Relaxed structures: amorphous Co40Fe40Nb20

A learned potential made each cell by melting and quenching, and DFT then relaxed it at 0 K.

A cell of the glass, with its volume free (Co40Fe40Nb20), relaxed in r2SCAN:
100
Lattice="10.8291 0 0 0 10.8291 0 0 0 10.8291" pbc="T T T"
Fe 5.124 8.447 0.021
Co 2.624 7.89 0.265
Fe 0.045 7.208 0.436
Co 0.856 9.64 0.357
Fe 5.344 10.786 0.4
Nb 1.372 1.415 0.474
Fe 9.684 0.369 0.634
Fe 0.41 4.106 0.628
Fe 7.688 9.481 0.555
Fe 3.81 1.811 0.946
Fe 8.4 2.73 0.852
Fe 6.305 6.691 1.078
Fe 5.97 2.537 1.383
Fe 4.436 4.409 1.379
Co 7.349 0.605 1.588
Nb 9.074 5.046 1.829
Nb 1.961 5.882 1.795
Nb 3.256 9.781 1.842
Co 4.236 6.949 1.912
Fe 9.752 8.982 1.947
Fe 10.429 2.569 2.209
Fe 5.76 9.053 2.173
Fe 2.209 3.372 2.323
Co 8.046 7.489 2.426
Co 0.609 10.751 2.449
Co 1.203 8.292 2.535
Fe 6.403 4.866 2.622
Co 5.255 0.569 2.87
Co 9.306 0.779 3.029
Co 2.644 1.157 3.016
Co 10.382 6.777 3.224
Nb 7.53 2.57 3.5
Fe 0.294 4.451 3.596
Co 3.991 5.32 3.632
Nb 7.549 9.955 3.618
Nb 4.664 2.842 3.804
Co 3.232 7.792 3.814
Nb 6.09 7.221 3.992
Fe 8.238 5.472 4.161
Fe 1.932 9.958 4.216
Fe 4.74 9.56 4.454
Nb 0.556 1.563 4.58
Co 2.406 3.203 4.628
Co 9.489 3.234 4.709
Fe 1.884 5.919 4.713
Fe 8.808 7.981 4.774
Co 10.146 10.009 4.757
Fe 0.683 8.045 4.95
Co 5.996 0.736 5.108
Co 6.015 4.675 5.074
Fe 3.334 0.714 5.343
Co 8.487 0.842 5.336
Co 4.384 6.531 5.652
Nb 10.064 6.075 5.913
Co 6.961 2.67 6.008
Co 7.172 9.406 6.027
Co 3.456 4.497 6.109
Co 0.795 3.989 6.175
Co 7.221 6.567 6.202
Nb 2.926 8.631 6.29
Co 8.297 4.385 6.369
Co 0.99 10.592 6.454
Fe 5.029 10.316 6.838
Fe 1.972 2.097 6.961
Nb 4.72 2.308 7.043
Co 5.578 8 6.953
Nb 9.944 2.024 7.108
Co 10.805 8.555 7.081
Fe 1.488 6.171 7.206
Co 9.255 10.252 7.169
Fe 7.141 0.807 7.4
Fe 8.494 8.028 7.594
Nb 5.646 4.908 7.658
Fe 2.872 10.801 7.826
Co 3.597 6.656 7.899
Co 10.29 4.53 8.009
Co 3.035 4.236 8.343
Fe 8.183 5.733 8.291
Nb 7.897 3.154 8.594
Co 10.304 6.835 8.707
Fe 4.195 8.835 8.758
Fe 0.595 0.367 8.884
Nb 6.86 9.589 8.924
Co 4.97 0.602 8.992
Fe 1.021 3.162 8.956
Co 6.233 6.987 8.963
Nb 1.559 8.385 8.961
Fe 8.904 0.519 9.191
Co 2.943 1.82 9.241
Fe 9.83 9.163 9.669
Fe 4.888 3.096 9.792
Fe 1.321 5.704 9.763
Fe 6.816 1.503 10.092
Co 9.993 2.4 10.087
Co 9.533 4.9 10.148
Nb 4.108 5.994 10.171
Co 3.03 10.355 10.221
Nb 8.304 7.211 10.443
Nb 6.795 4.632 10.578
Fe 2.677 3.808 10.723

A cell of the glass, with its volume free (Co40Fe40Nb20), relaxed in r2SCAN:
100
Lattice="10.8355 0 0 0 10.8355 0 0 0 10.8355" pbc="T T T"
Fe 5.34 1.93 0.038
Co 10.057 10.007 0.088
Fe 0.472 3.726 0.196
Nb 4.534 7.339 0.441
Nb 2.93 2.449 0.455
Co 6.974 4.008 0.535
Fe 8.965 5.664 0.624
Fe 10.186 7.766 0.616
Fe 1.818 8.146 0.784
Co 2.478 5.411 0.941
Co 6.624 0.02 1.011
Fe 6.667 6.159 1.222
Fe 0.617 1.358 1.252
Nb 3.731 10.23 1.295
Fe 8.929 0.877 1.903
Nb 9.465 3.343 1.885
Co 6.125 8.687 1.905
Fe 8.455 9.423 2.037
Co 6.917 2.277 2.126
Nb 4.688 4.162 2.123
Co 0.166 5.502 2.154
Co 4.687 1.504 2.307
Co 1.657 3.444 2.263
Nb 0.159 9.876 2.488
Co 3.541 7.622 2.554
Nb 8.854 6.966 2.789
Co 7.263 4.528 2.874
Fe 2.22 1.134 3.017
Fe 1.059 7.495 3.01
Co 6.601 0.165 3.34
Fe 2.571 5.498 3.335
Nb 5.683 6.597 3.513
Co 10.689 1.437 3.643
Fe 2.465 9.489 3.588
Fe 4.869 9.257 3.895
Fe 7.265 8.758 4.145
Co 8.376 2.541 4.186
Co 5.873 2.556 4.173
Fe 3.325 3.082 4.201
Nb 0.58 3.681 4.348
Co 9.16 4.742 4.258
Co 4.144 0.698 4.395
Nb 8.843 0.068 4.627
Co 9.822 8.532 4.589
Fe 10.722 6.34 4.722
Co 3.373 7.439 4.931
Co 0.765 10.367 4.976
Fe 4.497 4.985 5.087
Co 6.8 4.523 5.166
Co 7.967 6.599 5.302
Co 1.991 1.369 5.401
Fe 2.054 5.703 5.63
Co 3.37 9.749 5.796
Fe 1.17 8.185 5.859
Nb 6.068 10.769 5.927
Nb 5.585 7.77 6.206
Co 7.513 2.121 6.32
Co 8.109 8.835 6.31
Co 10.691 4.68 6.43
Nb 10.441 1.717 6.471
Nb 5.124 2.856 6.505
Co 9.91 7.189 6.845
Co 10.305 9.681 6.759
Nb 2.05 3.325 6.94
Fe 3.614 0.99 7.103
Nb 8.477 4.477 7.128
Co 8.309 0.073 7.357
Fe 6.145 5.331 7.352
Fe 2.978 7.913 7.417
Nb 3.762 5.45 7.534
Fe 1.782 10.364 7.548
Co 7.637 7.071 7.812
Fe 1.057 6.022 7.857
Co 4.508 9.735 7.858
Fe 6.726 9.279 8.253
Fe 8.576 2.056 8.449
Fe 5.991 0.936 8.547
Fe 10.777 3.621 8.572
Fe 9.128 8.846 8.642
Co 10.466 0.219 8.674
Fe 3.983 2.764 8.801
Co 5.183 7.396 8.768
Fe 6.538 3.346 8.892
Fe 1.527 1.759 9.08
Fe 9.503 6.324 9.093
Nb 0.674 8.393 9.059
Co 3.643 0.49 9.512
Fe 2.173 4.34 9.463
Co 7.079 5.693 9.601
Co 2.73 6.674 9.591
Fe 3.166 9 9.66
Fe 8.874 3.951 9.916
Fe 8.073 10.697 9.889
Nb 4.711 4.784 10.213
Co 5.457 9.721 10.217
Fe 10.015 1.692 10.373
Co 0.568 5.977 10.403
Co 1.517 10.608 10.518
Nb 7.627 8.032 10.629
Fe 7.684 1.96 10.737

A cell of the glass, with its volume free (Co40Fe40Nb20), relaxed in r2SCAN:
100
Lattice="10.8294 0 0 0 10.8294 0 0 0 10.8294" pbc="T T T"
Co 10.255 6.123 0.016
Fe 7.155 2.804 0.139
Nb 7.574 5.23 0.137
Nb 4.406 2.01 0.223
Nb 9.889 3.52 0.247
Co 2.16 8.73 0.392
Fe 8.245 7.613 0.568
Fe 10.73 8.224 0.669
Nb 8.852 10.184 0.682
Fe 5.785 7.237 0.928
Fe 0.664 10.522 1.315
Nb 1.351 2.2 1.479
Fe 5.508 4.082 1.509
Co 1.006 4.678 1.553
Co 3.201 10.742 1.61
Nb 3.462 6.034 1.71
Fe 9.295 1.551 1.799
Co 3.891 8.509 1.817
Nb 5.976 9.933 1.94
Co 6.814 1.545 2.135
Co 8.013 3.647 2.288
Fe 3.302 3.54 2.447
Nb 9.601 5.905 2.41
Co 1.08 7.047 2.436
Co 7.773 8.166 2.703
Fe 6.863 5.746 2.781
Fe 4.514 1.501 2.857
Fe 10.115 8.686 2.931
Co 1.643 9.314 3.058
Fe 10.3 3.352 3.163
Co 8.192 10.519 3.275
Co 5.467 7.542 3.362
Fe 10.678 0.491 3.463
Co 2.313 1.053 3.466
Co 3.162 7.271 3.8
Fe 4.493 5.303 3.93
Nb 6.007 3.284 4.14
Nb 1.525 4.971 4.072
Nb 3.966 9.775 4.128
Fe 6.133 0.571 4.349
Co 8.447 4.697 4.41
Nb 8.573 1.889 4.527
Co 3.35 3.41 4.73
Co 8.324 7.172 4.705
Fe 6.718 8.99 4.677
Co 10.415 6.296 4.847
Co 1.01 2.31 4.938
Fe 1.41 10.558 5.191
Nb 1.531 7.894 5.283
Nb 9.58 9.364 5.3
Nb 6.348 5.987 5.551
Nb 3.719 1.406 5.863
Co 4.565 7.936 5.871
Co 3.303 5.742 5.963
Co 7.774 10.72 6.013
Fe 10.369 0.854 6.222
Nb 10.14 3.726 6.153
Co 7.387 3.681 6.368
Fe 5.456 10.187 6.423
Co 6.095 1.717 6.524
Co 8.727 5.687 6.66
Fe 3.11 9.737 6.709
Fe 2.042 3.598 6.82
Fe 4.817 4.022 6.752
Fe 0.916 5.885 6.828
Co 9.958 7.58 7.06
Fe 8.398 1.783 7.317
Nb 7.391 8.221 7.294
Fe 0.66 9.361 7.329
Co 2.755 7.545 7.608
Fe 4.857 6.429 7.737
Nb 1.621 0.896 7.83
Fe 6.786 5.128 8.127
Fe 9.339 10.391 8.138
Co 6.859 0.051 8.269
Co 10.451 2.316 8.358
Fe 4.985 8.842 8.379
Co 4.448 0.446 8.509
Fe 2.844 5.27 8.549
Fe 3.706 2.728 8.551
Fe 6.269 2.606 8.708
Co 8.571 3.773 8.654
Nb 0.297 4.698 8.876
Fe 8.908 6.201 8.941
Fe 0.802 7.46 9
Fe 2.657 9.414 9.038
Co 9.206 8.401 9.37
Fe 6.48 7.072 9.489
Co 8.481 1.328 9.69
Co 1.655 2.75 9.679
Co 0.407 9.77 9.717
Co 5.084 4.729 9.786
Fe 3.792 7.212 9.986
Co 6.914 9.249 10.017
Co 2.384 0.49 10.346
Fe 10.73 1.078 10.3
Fe 6.397 0.592 10.517
Co 4.487 9.785 10.595
Fe 2.966 4.224 10.822
Co 1.723 6.318 10.802

A cell of the glass, with its volume free (Co40Fe40Nb20), relaxed in r2SCAN:
100
Lattice="10.853 0 0 0 10.853 0 0 0 10.853" pbc="T T T"
Nb 8.756 2.763 0.187
Fe 9.605 6.725 0.197
Fe 3.07 6.99 0.27
Fe 5.597 1.205 0.355
Fe 0.959 2.962 0.803
Fe 1.026 5.745 0.805
Fe 7.098 7.408 0.824
Co 0.903 8.246 1.029
Co 3.115 4.657 1.126
Co 10.043 0.805 1.223
Fe 7.292 4.849 1.214
Nb 1.443 0.125 1.288
Nb 9.376 9.126 1.281
Fe 9.853 4.768 1.527
Co 4.13 10.61 1.486
Fe 5.329 3.513 1.75
Co 4.886 8.48 1.758
Co 3.115 2.267 1.944
Co 4.924 6.229 1.88
Co 7.158 2.011 2.121
Nb 6.813 10.17 2.329
Co 8.404 6.452 2.504
Fe 2.654 8.861 2.54
Co 2.446 6.555 2.592
Co 1.261 4.184 2.844
Co 4.96 1.229 3.027
Nb 9.75 2.647 3.016
Nb 0.061 7.169 3.124
Co 0.358 9.898 3.25
Fe 9.052 0.05 3.305
Co 0.954 1.547 3.266
Fe 7.834 4.044 3.422
Fe 3.694 4.624 3.355
Fe 6.587 7.824 3.43
Co 2.856 0.159 3.615
Fe 6.077 5.486 3.723
Co 8.86 8.51 3.79
Fe 4.153 7.067 4.118
Co 5.403 3.199 4.204
Co 10.2 4.946 4.16
Co 2.819 2.687 4.317
Nb 4.752 9.591 4.542
Nb 7.178 1.521 4.601
Fe 1.848 8.607 4.84
Fe 8.394 6.176 4.899
Nb 1.812 5.696 5
Fe 0.695 3.106 5.22
Fe 9.8 1.061 5.296
Fe 4.333 1.314 5.416
Co 10.28 9.465 5.37
Nb 7.567 9.739 5.488
Nb 1.385 0.446 5.649
Fe 9.016 3.369 5.629
Co 6.938 4.347 5.752
Fe 10.502 7.048 5.818
Nb 4.281 4.72 5.966
Nb 6.163 7.046 6.025
Co 3.406 7.736 6.279
Fe 10.573 4.832 6.773
Co 3.372 10.231 6.763
Co 7.845 1.149 6.884
Co 2.785 2.165 6.918
Fe 5.717 0.106 6.956
Fe 5.878 2.621 6.988
Fe 8.794 8.203 6.975
Co 8.421 5.63 7.23
Co 1.972 4.261 7.306
Nb 0.783 8.867 7.426
Co 0.248 2.388 7.454
Fe 1.523 6.482 7.52
Co 5.238 8.774 7.557
Nb 9.796 0.023 7.743
Fe 6.312 4.868 7.97
Nb 8.587 3.011 8.23
Co 7.429 9.817 8.219
Nb 4.15 6.518 8.277
Fe 1.868 0.385 8.431
Co 4.164 3.836 8.374
Co 9.997 6.739 8.449
Fe 4.395 1.517 8.571
Co 2.959 8.678 8.587
Nb 7.055 7.338 8.889
Co 6.835 1.044 9.103
Co 2.051 2.704 9.185
Co 4.781 10.278 9.393
Nb 10.817 4.491 9.477
Fe 9.275 8.711 9.498
Fe 2.47 4.952 9.702
Co 1.078 7.319 9.706
Fe 10.815 1.577 9.751
Fe 6.267 3.176 9.766
Fe 8.138 5.176 9.814
Fe 0.414 9.913 9.967
Fe 8.723 0.173 10.253
Fe 5.022 8.12 10.298
Nb 5.31 5.415 10.437
Co 3.013 0.937 10.47
Co 3.964 3.037 10.615
Fe 2.878 9.344 10.734
Co 6.782 9.693 10.652
